Relaxed structures from a DFT study of Si in place of Hf at the head-to-tail 90° domain wall on (011) in polar orthorhombic (Pca21) HfO2

They can include metastable forms and reference structures, such as a clean host or a free molecule. Learned potentials proposed many of the starting structures, and made any amorphous part.

The defect with the wall at one place (Hf87O176Si), relaxed in r2SCAN+rVV10:
264
Lattice="7.1141 5.2312 0 0 10.4624 0 3.5564 -0.0795 39.3342" pbc="T T T"
O 1.453 3.361 0.289
O 1.453 8.593 0.289
O 4.875 3.716 0.755
O 1.613 6.043 0.8
Hf 6.691 7.943 0.845
O 4.875 8.947 0.755
O 1.612 11.275 0.8
Hf 6.691 13.174 0.845
Hf 3.175 2.458 0.94
Hf 3.175 7.688 0.941
O 5.044 6.352 0.986
O 5.045 11.583 0.986
O 6.792 9.678 2.119
O 6.792 14.909 2.119
O 2.963 4.055 2.492
O 2.963 9.286 2.492
Hf 4.846 5.036 2.611
O 7.161 7.091 2.605
Hf 4.846 10.267 2.611
O 7.162 12.322 2.605
Hf 1.339 5.392 2.76
O 3.2 6.655 2.759
Hf 1.339 10.623 2.759
O 3.2 11.886 2.758
O 4.965 8.54 3.863
O 4.965 13.771 3.863
O 1.158 3.801 4.334
O 5.433 5.92 4.345
O 1.158 9.033 4.334
O 5.433 11.151 4.345
Hf 3.009 2.77 4.402
Hf 3.009 8.001 4.402
O 1.427 1.202 4.609
O 1.427 6.433 4.609
Hf 6.661 7.672 4.55
Hf 6.661 12.903 4.55
O 3.183 4.514 5.627
O 3.183 9.745 5.627
O 3.666 7.142 6.117
O 6.467 9.247 6.121
O 3.666 12.373 6.117
O 6.467 14.478 6.121
Hf 1.21 5.055 6.195
Hf 1.21 10.286 6.194
Hf 4.871 5.39 6.319
Hf 4.871 10.621 6.319
O 6.738 6.622 6.398
O 6.737 11.854 6.398
O 1.387 3.315 7.42
O 1.388 8.546 7.421
O 4.68 3.824 7.899
O 1.886 5.921 7.9
O 4.68 9.055 7.898
O 1.886 11.152 7.9
Hf 6.525 8.004 7.981
Hf 6.525 13.236 7.982
Hf 3.085 2.451 8.104
Hf 3.084 7.682 8.104
O 4.944 6.444 8.181
O 4.944 11.675 8.181
O 6.711 4.498 9.25
O 6.711 9.729 9.248
O 2.902 4.022 9.681
O 7.203 7.127 9.681
O 2.903 9.253 9.681
O 7.204 12.359 9.681
Hf 4.731 5.075 9.767
Hf 4.731 10.306 9.767
Hf 1.306 5.38 9.89
Hf 1.307 10.612 9.89
O 3.134 6.643 9.958
O 3.135 11.874 9.958
O 4.899 3.355 11.032
O 4.9 8.586 11.031
O 1.197 3.789 11.471
O 5.316 5.995 11.464
O 1.2 9.02 11.473
O 5.317 11.226 11.463
Hf 2.975 2.731 11.58
Hf 6.632 7.73 11.649
Hf 2.976 7.961 11.58
Hf 6.633 12.962 11.649
O 1.363 1.166 11.752
O 1.363 6.398 11.752
O 3.164 4.393 13.044
O 3.167 9.622 13.05
O 6.501 4.12 13.106
O 6.501 9.349 13.107
O 3.516 1.803 13.311
O 3.515 7.034 13.312
Hf 8.275 10.306 13.369
Hf 8.277 15.535 13.368
Hf 4.893 5.379 13.468
O 6.599 6.734 13.459
Hf 4.895 10.614 13.468
O 6.598 11.968 13.458
O 1.372 3.36 14.64
O 1.373 8.59 14.642
O 5.058 3.713 15.104
O 8.334 6.045 15.15
O 5.064 8.948 15.107
Hf 3.244 2.705 15.199
Hf 3.249 7.944 15.195
O 8.318 11.271 15.153
O 4.893 6.349 15.337
Hf 6.761 7.69 15.287
O 4.891 11.581 15.337
Hf 6.763 12.918 15.296
O 3.14 4.441 16.47
O 3.143 9.678 16.472
O 6.968 4.052 16.836
O 6.974 9.285 16.847
O 2.776 1.856 16.963
Hf 5.088 5.029 16.958
O 2.769 7.09 16.952
Hf 5.088 10.269 16.966
Hf 8.592 5.385 17.105
O 6.738 6.652 17.106
Hf 8.597 10.623 17.112
O 6.73 11.883 17.111
O 4.962 3.304 18.215
O 4.968 8.533 18.197
O 4.485 5.911 18.69
Hf 6.923 8.003 18.738
O 8.775 9.035 18.699
O 4.511 11.15 18.707
O 8.769 14.25 18.68
Hf 6.907 13.215 18.775
Hf 3.272 2.435 18.907
Hf 3.274 7.665 18.896
O 8.512 6.432 18.96
O 8.496 11.659 18.959
O 6.748 4.522 19.95
O 6.745 9.736 19.988
O 6.231 7.152 20.442
O 3.458 4.011 20.479
Hf 8.731 5.026 20.511
O 3.47 9.234 20.456
O 6.26 12.378 20.496
Hf 8.704 10.293 20.556
Hf 5.06 5.375 20.657
O 3.162 6.607 20.747
Hf 5.077 10.637 20.693
O 3.211 1.377 20.766
O 8.548 8.572 21.804
O 8.525 13.796 21.798
O 5.274 3.814 22.244
O 8.022 5.951 22.175
O 5.227 9.059 22.244
Hf 3.433 2.771 22.326
Hf 3.396 7.982 22.322
O 7.968 11.158 22.275
Hf 6.82 7.702 22.408
O 4.973 6.42 22.507
O 5.035 11.669 22.597
Hf 6.858 12.916 22.586
O 3.248 4.447 23.627
O 3.194 9.683 23.614
O 2.724 1.861 23.974
O 7.02 4.051 24.038
O 2.705 7.079 23.967
O 6.992 9.256 24.029
Hf 5.204 5.059 24.111
Hf 8.592 5.374 24.09
Hf 5.17 10.252 24.142
O 6.769 6.646 24.227
Hf 8.621 10.534 24.209
O 6.856 12.029 24.58
O 4.94 8.486 25.3
O 5.09 3.227 25.367
O 4.571 5.917 25.808
O 8.729 8.792 25.813
O 4.448 11.099 25.785
Hf 6.872 7.901 25.872
Si 6.723 13.316 25.944
Hf 3.274 2.365 25.973
O 8.568 6.189 25.978
Hf 3.177 7.565 25.976
O 8.865 11.276 26.011
O 8.456 13.799 25.976
O 6.649 4.373 26.979
O 6.735 9.669 27.062
O 6.391 12.35 27.333
O 3.471 3.932 27.532
O 3.422 9.187 27.481
Hf 8.645 4.904 27.596
O 6.335 7.007 27.587
Hf 8.714 10.159 27.644
Hf 5.042 10.552 27.694
O 3.169 1.33 27.818
Hf 5.024 5.331 27.775
O 3.216 6.562 27.878
O 8.547 8.432 28.879
O 8.556 13.698 28.901
O 5.265 3.743 29.316
O 8.02 5.801 29.322
O 5.259 8.973 29.293
O 8.023 11.073 29.323
Hf 3.408 2.687 29.395
Hf 3.416 7.939 29.416
O 5.04 11.599 29.512
Hf 6.857 12.836 29.485
O 4.995 6.373 29.637
Hf 6.848 7.581 29.552
O 3.215 4.454 30.599
O 3.234 9.7 30.611
O 7.041 3.925 31.109
O 9.863 7.049 31.1
O 7.039 9.171 31.113
O 9.838 12.301 31.111
Hf 5.195 4.976 31.192
Hf 5.2 10.228 31.163
Hf 8.636 5.3 31.299
Hf 8.634 10.551 31.295
O 6.79 6.541 31.401
O 6.765 11.792 31.365
O 5 3.237 32.404
O 5.007 8.476 32.387
O 4.511 5.849 32.887
O 8.832 8.978 32.876
O 4.525 11.078 32.882
O 8.83 14.209 32.878
Hf 6.985 7.932 32.969
Hf 6.983 13.154 32.958
Hf 3.308 2.368 33.089
Hf 3.314 7.608 33.087
O 8.571 6.365 33.163
O 8.557 11.596 33.161
O 6.795 4.422 34.226
O 6.797 9.652 34.236
O 3.489 3.944 34.664
Hf 8.774 4.997 34.749
O 6.3 7.052 34.664
O 3.49 9.176 34.66
Hf 8.776 10.23 34.749
O 6.302 12.284 34.666
O 3.259 1.332 34.942
Hf 5.085 5.302 34.875
O 3.255 6.566 34.94
Hf 5.086 10.536 34.873
O 8.604 8.508 36.012
O 8.604 13.741 36.013
O 8.184 5.918 36.445
O 8.188 11.149 36.446
O 5.19 3.711 36.455
O 5.187 8.942 36.456
Hf 3.413 2.653 36.563
Hf 6.869 7.655 36.632
Hf 3.412 7.883 36.563
Hf 6.87 12.884 36.632
O 5.024 6.32 36.735
O 5.025 11.552 36.736
O 10.333 9.545 38.03
O 10.332 14.777 38.03
O 6.998 4.043 38.088
O 6.998 9.274 38.086
O 9.982 6.957 38.294
O 9.984 12.188 38.295
Hf 5.223 4.996 38.352
O 6.899 6.659 38.441
Hf 5.222 10.227 38.352
O 6.9 11.89 38.441
Hf 8.604 5.304 38.45
Hf 8.605 10.535 38.451

The defect with the wall at one place (Hf87O176Si), relaxed in r2SCAN+rVV10:
264
Lattice="7.1141 5.2312 0 0 10.4624 0 3.5564 -0.0795 39.3342" pbc="T T T"
O 1.424 3.336 0.316
O 1.423 8.568 0.317
O 4.843 3.682 0.786
O 1.587 6.014 0.829
O 4.848 8.911 0.783
O 1.577 11.249 0.83
Hf 6.666 7.907 0.875
Hf 6.662 13.145 0.872
Hf 3.143 2.425 0.97
O 5.02 6.316 1.013
Hf 3.144 7.657 0.971
O 5.018 11.548 1.013
O 6.767 9.636 2.147
O 6.765 14.869 2.153
O 2.934 4.012 2.525
O 2.94 9.242 2.52
Hf 4.817 4.994 2.635
O 7.137 7.047 2.635
Hf 4.819 10.22 2.629
O 7.142 12.282 2.627
Hf 1.313 5.35 2.782
O 3.179 6.61 2.784
Hf 1.316 10.576 2.787
O 3.173 11.841 2.783
O 4.943 8.49 3.891
O 4.938 13.721 3.884
Hf 2.983 2.722 4.422
O 1.131 3.75 4.366
O 5.406 5.867 4.376
Hf 2.993 7.943 4.438
O 1.143 8.976 4.357
O 5.416 11.099 4.362
O 1.403 1.145 4.638
O 1.411 6.377 4.633
Hf 6.636 7.61 4.574
Hf 6.64 12.855 4.567
O 3.165 9.689 5.645
O 3.162 4.458 5.663
O 6.444 9.182 6.149
O 3.652 12.313 6.128
O 6.45 14.41 6.132
Hf 1.188 4.993 6.214
O 3.654 7.077 6.156
Hf 1.192 10.214 6.222
Hf 4.853 10.562 6.327
Hf 4.858 5.323 6.355
O 6.719 6.557 6.428
O 6.727 11.789 6.407
O 1.384 3.257 7.45
O 1.384 8.457 7.416
O 4.676 3.74 7.908
O 1.847 5.862 7.942
O 4.634 8.994 7.939
O 1.894 11.08 7.92
Hf 6.498 7.951 7.987
Hf 6.517 13.16 7.993
Hf 3.086 2.375 8.104
O 4.916 6.367 8.227
Hf 3.066 7.592 8.15
O 4.944 11.6 8.179
O 6.724 4.489 9.113
O 6.708 9.689 9.215
O 2.977 3.942 9.728
O 7.21 7.09 9.659
O 2.8 9.163 9.725
Hf 4.81 4.974 9.817
Hf 4.7 10.215 9.767
O 7.156 12.345 9.765
Hf 1.309 5.302 9.903
Hf 1.255 10.554 9.892
O 3.124 6.564 10.023
O 3.176 11.788 9.964
O 4.888 8.528 11.008
O 5.202 3.189 11.063
O 5.541 11.184 11.345
O 1.168 3.747 11.448
Si 6.624 12.681 11.438
Hf 3.016 2.697 11.529
O 5.473 5.915 11.452
O 7.942 14.077 11.529
Hf 6.627 7.715 11.604
Hf 2.8 7.971 11.567
O 1.357 1.157 11.695
O 1.214 6.382 11.715
O 3.147 9.773 12.619
O 3.221 4.503 12.666
O 3.535 7.115 13.236
O 6.467 12.292 13.177
O 3.538 1.866 13.255
Hf 1.318 5.036 13.307
O 6.527 9.447 13.255
Hf 1.212 10.352 13.335
Hf 4.879 10.701 13.348
Hf 4.878 5.458 13.443
O 6.67 6.844 13.454
O 6.514 4.36 13.56
O 1.409 3.334 14.533
O 1.417 8.571 14.511
O 4.636 9.101 14.944
O 4.604 3.852 15.009
O 1.765 5.985 15.007
Hf 6.519 13.316 15.005
O 1.824 0.726 15.051
Hf 6.511 8.08 15.092
Hf 3.079 2.456 15.249
Hf 3.073 7.714 15.23
O 4.989 11.693 15.231
O 4.934 6.49 15.298
O 6.687 9.789 16.311
O 6.671 4.532 16.374
O 2.841 4.043 16.805
O 7.188 7.182 16.792
O 2.867 9.278 16.792
O 7.183 12.42 16.783
Hf 4.707 5.08 16.873
Hf 4.721 10.331 16.851
Hf 8.367 5.412 17.006
Hf 8.367 10.675 17.008
O 3.163 1.417 17.076
O 3.118 6.649 17.062
O 4.878 3.349 18.113
O 4.902 8.577 18.065
O 5.38 5.961 18.575
O 8.18 9.091 18.58
O 5.405 11.178 18.563
O 8.208 14.311 18.584
Hf 2.911 2.808 18.663
Hf 2.932 8.032 18.655
Hf 6.595 12.949 18.747
Hf 6.591 7.711 18.772
O 8.457 6.472 18.852
O 8.462 11.707 18.862
O 3.103 4.523 19.93
O 3.119 9.753 19.919
O 6.422 4.049 20.35
O 3.599 1.916 20.354
Hf 8.249 5.094 20.438
O 3.611 7.153 20.354
O 6.409 9.271 20.355
Hf 8.236 10.329 20.439
Hf 4.823 5.398 20.559
O 6.653 6.662 20.626
Hf 4.825 10.637 20.556
O 6.647 11.9 20.616
O 8.415 8.603 21.702
O 8.421 13.836 21.703
O 4.719 3.796 22.14
O 8.837 6.008 22.136
O 4.716 9.03 22.146
O 8.83 11.244 22.134
Hf 6.498 13.203 22.244
Hf 3.035 2.509 22.32
Hf 3.037 7.74 22.321
Hf 6.493 7.972 22.25
O 4.883 6.405 22.423
O 4.885 11.638 22.422
O 6.686 4.396 23.716
O 6.686 9.627 23.717
O 2.907 4.122 23.772
O 2.907 9.35 23.78
Hf 4.684 5.071 24.034
O 7.043 7.037 23.978
Hf 4.684 10.304 24.033
O 7.043 12.27 23.976
O 3.011 1.502 24.128
Hf 8.416 5.379 24.132
O 3.011 6.732 24.128
Hf 8.415 10.611 24.131
O 4.896 3.352 25.309
O 4.898 8.584 25.31
O 4.746 6.032 25.82
O 8.591 8.923 25.777
O 4.747 11.264 25.821
O 8.589 14.154 25.779
Hf 6.771 7.922 25.867
Hf 6.77 13.152 25.866
Hf 3.179 2.438 25.963
O 8.419 6.328 26.006
Hf 3.179 7.671 25.961
O 8.417 11.56 26.005
O 6.673 4.418 27.142
O 6.674 9.649 27.142
O 3.389 4.026 27.515
O 3.389 9.257 27.515
Hf 8.621 5.004 27.624
O 6.305 7.061 27.626
Hf 8.622 10.236 27.624
O 6.305 12.292 27.626
O 3.151 1.392 27.776
Hf 5.013 5.362 27.775
O 3.151 6.624 27.774
Hf 5.013 10.593 27.776
O 8.502 8.504 28.883
O 8.502 13.735 28.883
Hf 3.342 2.729 29.421
O 5.195 3.759 29.353
O 8.034 5.88 29.363
Hf 3.342 7.96 29.421
O 5.195 8.99 29.352
O 8.035 11.111 29.363
O 4.924 6.39 29.627
Hf 6.808 7.63 29.568
O 4.925 11.621 29.628
Hf 6.808 12.861 29.568
O 3.171 4.466 30.649
O 3.171 9.698 30.648
O 6.999 3.964 31.141
O 9.799 7.091 31.134
O 6.999 9.195 31.141
O 9.799 12.323 31.134
Hf 5.144 5.003 31.207
Hf 5.144 10.235 31.208
Hf 8.594 5.338 31.333
Hf 8.594 10.569 31.333
O 6.728 6.57 31.414
O 6.728 11.801 31.414
O 4.965 3.258 32.437
O 4.965 8.489 32.437
O 4.467 5.861 32.916
O 8.787 8.992 32.914
O 4.467 11.092 32.916
O 8.787 14.223 32.914
Hf 6.941 7.943 32.998
Hf 6.941 13.175 32.998
Hf 3.27 2.389 33.117
Hf 3.27 7.62 33.117
O 8.522 6.381 33.197
O 8.522 11.612 33.197
O 6.757 4.431 34.266
O 6.756 9.662 34.267
O 3.45 3.95 34.697
O 6.261 7.058 34.695
O 3.45 9.181 34.697
O 6.262 12.289 34.695
Hf 8.738 5.003 34.776
Hf 8.738 10.235 34.776
Hf 5.045 5.308 34.901
Hf 5.045 10.54 34.902
O 3.217 1.339 34.971
O 3.216 6.57 34.971
O 8.567 8.511 36.045
O 8.567 13.742 36.044
O 5.155 3.705 36.484
O 8.15 5.916 36.476
O 5.153 8.937 36.486
O 8.15 11.147 36.476
Hf 3.376 2.65 36.593
Hf 3.375 7.881 36.593
Hf 6.836 7.647 36.662
Hf 6.836 12.877 36.662
O 4.989 6.314 36.766
O 4.989 11.545 36.767
O 6.967 4.027 38.118
O 6.966 9.259 38.119
O 10.303 9.535 38.059
O 10.302 14.764 38.064
O 9.946 6.944 38.32
O 9.945 12.175 38.32
Hf 5.192 4.979 38.375
Hf 5.191 10.21 38.377
Hf 8.572 5.288 38.473
O 6.867 6.642 38.469
Hf 8.573 10.517 38.473
O 6.865 11.872 38.47

The defect with the wall at one place (Hf87O176Si), relaxed in r2SCAN+rVV10:
264
Lattice="7.1141 5.2312 0 0 10.4624 0 3.5564 -0.0795 39.3342" pbc="T T T"
O 1.443 3.365 0.291
O 1.443 8.596 0.291
O 4.865 3.713 0.764
O 1.603 6.046 0.814
O 4.865 8.945 0.763
O 1.603 11.277 0.814
Hf 6.684 7.941 0.865
Hf 6.685 13.172 0.865
Hf 3.163 2.455 0.961
O 5.038 6.35 1.001
Hf 3.163 7.686 0.961
O 5.039 11.581 1.001
O 6.787 9.67 2.125
O 6.787 14.901 2.125
O 2.955 4.039 2.502
O 2.955 9.27 2.502
Hf 4.838 5.019 2.619
O 7.163 7.08 2.617
Hf 4.838 10.25 2.62
O 7.163 12.311 2.617
Hf 1.334 5.378 2.774
O 3.195 6.635 2.77
Hf 1.334 10.609 2.774
O 3.195 11.866 2.77
O 4.962 8.513 3.861
O 4.963 13.745 3.863
O 1.153 3.777 4.34
O 1.153 9.009 4.34
Hf 3.008 2.746 4.417
O 5.439 5.891 4.351
Hf 3.008 7.978 4.415
O 5.438 11.123 4.352
O 1.427 1.177 4.622
O 1.427 6.408 4.622
Hf 6.657 7.643 4.564
Hf 6.658 12.875 4.564
O 3.185 4.489 5.626
O 3.185 9.721 5.625
O 3.683 7.111 6.119
O 6.461 9.201 6.125
O 3.681 12.342 6.122
O 6.464 14.435 6.125
Hf 1.207 5.011 6.2
Hf 1.209 10.246 6.202
Hf 4.878 5.352 6.328
Hf 4.876 10.585 6.328
O 6.744 6.579 6.406
O 6.742 11.81 6.406
O 1.4 3.258 7.402
O 1.4 8.49 7.399
O 4.677 3.784 7.904
O 1.906 5.87 7.899
O 4.669 9.015 7.904
O 1.907 11.101 7.907
Hf 6.53 7.964 7.989
Hf 6.532 13.195 7.99
Hf 3.095 2.397 8.11
Hf 3.092 7.625 8.103
O 4.955 6.4 8.185
O 4.952 11.632 8.187
O 6.734 4.487 9.179
O 6.728 9.721 9.166
O 2.893 3.954 9.682
O 7.234 7.098 9.685
O 2.879 9.18 9.69
O 7.236 12.332 9.685
Hf 4.748 5.009 9.767
Hf 4.743 10.235 9.763
Hf 1.308 5.34 9.879
Hf 1.31 10.579 9.886
O 3.171 6.561 9.959
O 3.171 11.798 9.97
O 4.952 3.246 10.946
O 4.949 8.464 10.933
O 1.099 3.773 11.446
Hf 2.964 2.73 11.545
O 5.448 5.856 11.479
Hf 2.963 7.944 11.528
O 1.091 8.997 11.484
O 5.461 11.076 11.461
O 1.384 6.392 11.741
Hf 6.634 7.613 11.679
Hf 6.623 12.835 11.676
O 1.387 1.161 11.752
O 3.166 4.482 12.726
O 3.156 9.679 12.722
O 3.704 1.872 13.223
O 3.668 7.097 13.245
O 6.42 9.163 13.228
O 6.42 3.933 13.289
Hf 8.267 10.225 13.297
Hf 8.285 15.455 13.304
Hf 4.841 5.34 13.476
O 6.725 6.531 13.538
Hf 4.842 10.547 13.462
O 6.712 11.798 13.54
O 1.381 3.238 14.461
O 8.434 13.778 14.716
O 2.051 0.529 14.943
O 1.856 5.87 14.972
O 4.649 9.015 15.021
O 4.615 3.778 15.074
Hf 6.53 7.903 15.135
Hf 6.446 13.174 15.133
Hf 3.032 2.367 15.204
Hf 3.081 7.666 15.207
O 4.938 11.613 15.298
O 4.926 6.368 15.355
O 6.709 9.639 16.329
O 7.421 6.922 16.554
O 6.625 4.329 16.651
O 7.066 12.223 16.817
O 2.787 3.929 16.907
Hf 8.452 5.249 16.948
Hf 4.79 10.29 16.918
Hf 8.373 10.567 16.932
O 3.163 1.357 17.009
Hf 4.621 4.979 16.962
O 2.995 6.636 16.973
O 3.089 9.165 16.983
O 4.804 3.302 18.237
O 5.259 8.514 18.315
Hf 2.897 2.491 18.704
O 4.584 5.991 18.691
Hf 3.197 7.696 18.741
O 8.122 8.657 18.735
O 5.11 11.232 18.668
Hf 6.636 13.03 18.724
O 8.488 13.943 18.728
O 8.666 6.088 18.781
O 8.41 11.372 18.827
Si 6.583 8.364 19.272
O 6.598 4.42 19.984
O 3.271 4.122 20.323
O 6.355 7.152 20.346
O 3.377 9.322 20.306
O 6.608 9.678 20.27
Hf 8.529 4.955 20.439
O 3.199 1.531 20.574
Hf 4.946 5.373 20.586
O 3.087 6.719 20.643
Hf 8.599 10.365 20.586
O 6.377 12.278 20.574
Hf 4.893 10.725 20.684
O 8.473 8.578 21.772
O 8.478 13.795 21.81
O 5.139 3.803 22.185
O 8.006 5.953 22.177
O 5.131 9.036 22.246
Hf 3.291 2.792 22.276
Hf 3.305 8.008 22.294
O 8.058 11.211 22.308
O 4.946 6.436 22.408
Hf 6.78 7.699 22.431
O 4.871 11.695 22.535
Hf 6.769 12.927 22.479
O 3.14 4.543 23.496
O 3.137 9.769 23.516
O 2.632 1.934 23.993
O 6.95 4.041 24.003
O 2.716 7.135 24.02
O 6.981 9.25 23.996
Hf 5.096 5.076 24.057
Hf 5.113 10.277 24.092
Hf 8.558 5.406 24.169
Hf 8.573 10.632 24.243
O 6.688 6.646 24.256
O 6.698 11.854 24.307
O 4.923 3.315 25.271
O 4.938 8.544 25.303
O 4.443 5.919 25.785
O 8.773 9.06 25.789
O 4.422 11.151 25.786
O 8.768 14.288 25.77
Hf 6.915 8.007 25.864
Hf 6.904 13.256 25.873
Hf 3.239 2.438 25.979
O 8.485 6.44 26.048
Hf 3.243 7.677 25.999
O 8.499 11.687 26.079
O 6.72 4.532 27.066
O 6.724 9.765 27.056
O 3.451 3.998 27.564
Hf 8.706 5.055 27.632
O 6.222 7.145 27.564
O 3.446 9.234 27.567
Hf 8.709 10.281 27.65
O 6.212 12.379 27.563
O 3.162 1.384 27.843
Hf 5.027 5.39 27.77
Hf 5.028 10.62 27.766
O 3.173 6.612 27.852
O 8.509 8.526 28.837
O 8.508 13.756 28.832
O 5.24 3.819 29.344
O 8.008 5.905 29.341
O 5.241 9.051 29.34
O 8.004 11.138 29.345
Hf 3.382 2.766 29.422
Hf 3.381 8.001 29.427
Hf 6.82 7.659 29.55
Hf 6.82 12.894 29.549
O 4.96 6.437 29.63
O 4.957 11.666 29.626
O 3.185 4.518 30.616
O 3.187 9.748 30.619
O 7.028 3.988 31.126
O 9.799 7.133 31.121
O 7.027 9.219 31.127
O 9.797 12.364 31.122
Hf 5.173 5.042 31.202
Hf 5.174 10.273 31.201
Hf 8.609 5.377 31.326
Hf 8.609 10.607 31.329
O 6.75 6.6 31.409
O 6.748 11.833 31.408
O 4.98 3.289 32.407
O 4.98 8.519 32.406
O 4.477 5.895 32.901
O 8.811 9.034 32.898
O 4.478 11.126 32.901
O 8.811 14.266 32.898
Hf 6.962 7.98 32.987
Hf 6.962 13.212 32.987
Hf 3.288 2.424 33.11
Hf 3.288 7.656 33.111
O 8.541 6.421 33.189
O 8.54 11.652 33.19
O 6.773 4.473 34.239
O 6.774 9.703 34.239
O 3.473 3.982 34.68
O 6.273 7.097 34.678
O 3.473 9.213 34.679
O 6.273 12.328 34.678
Hf 8.759 5.038 34.766
Hf 8.759 10.269 34.767
Hf 5.063 5.345 34.893
Hf 5.064 10.576 34.893
O 3.237 1.37 34.961
O 3.236 6.601 34.961
O 8.585 8.54 36.019
O 8.585 13.771 36.019
O 5.177 3.742 36.465
O 8.163 5.947 36.459
O 5.176 8.974 36.465
O 8.163 11.179 36.459
Hf 3.396 2.686 36.583
Hf 3.396 7.917 36.583
Hf 6.855 7.68 36.651
Hf 6.855 12.911 36.651
O 5.01 6.352 36.755
O 5.01 11.583 36.755
O 10.322 9.573 38.033
O 10.322 14.805 38.033
O 6.989 4.061 38.097
O 6.989 9.293 38.096
O 9.96 6.981 38.304
O 9.96 12.212 38.304
Hf 5.213 5.011 38.363
Hf 5.213 10.242 38.363
Hf 8.592 5.321 38.463
O 6.888 6.673 38.456
Hf 8.592 10.552 38.464
O 6.888 11.905 38.456
